Relaxed point defects in In2Se (P-3m1)

Each is one defect in a periodic cell, named by the atoms that it adds and removes. Nearby atoms may have rearranged, and its site needn't be the most stable one. Unless it was free, the lattice is the bulk crystal's, which may come from another functional.

One Se vacancy (In36Se17), relaxed in r2SCAN+rVV10:
53
Lattice="12.2968 0 0 -6.1484 10.6494 0 24.5936 14.1991 10.9927" pbc="T T T"
Se 4.218 0 0
Se 8.079 0 0
Se -2.109 3.653 0
Se 2.109 3.653 0
Se -4.04 6.997 0
Se 4.04 6.997 0
Se 0 7.1 0.046
In 12.297 1.952 1.354
In 4.458 9.673 1.354
In 7.839 9.673 1.354
In 4.108 2.371 1.69
In 8.189 2.371 1.69
In 2.056 5.913 1.748
In 6.148 5.906 1.69
In 10.241 5.913 1.748
In 0 9.473 1.748
In 10.143 8.343 3.712
In 14.45 8.343 3.712
In 18.445 8.313 3.723
In 8.172 11.818 3.723
In 16.421 11.818 3.723
In 6.148 15.262 3.712
In 12.297 11.838 3.798
In 10.252 15.38 3.798
In 14.342 15.38 3.798
Se 12.297 7.1 5.496
Se 16.397 7.1 5.496
Se 20.494 7.1 5.496
Se 18.445 10.649 5.514
Se 10.247 10.65 5.496
Se 14.347 10.65 5.496
Se 8.198 14.198 5.496
Se 12.297 14.199 5.479
Se 16.395 14.198 5.496
In 16.4 9.469 7.195
In 20.49 9.469 7.195
In 18.445 13.011 7.195
In 24.594 9.586 7.281
In 14.321 13.031 7.27
In 22.57 13.031 7.27
In 12.297 16.536 7.27
In 16.292 16.506 7.281
In 20.599 16.506 7.281
In 30.742 15.375 9.245
In 20.501 18.936 9.245
In 28.687 18.936 9.245
In 24.594 18.942 9.303
In 22.553 22.477 9.303
In 26.635 22.477 9.303
In 22.903 15.175 9.639
In 26.284 15.175 9.639
In 18.445 22.896 9.639
Se 30.742 17.749 10.947
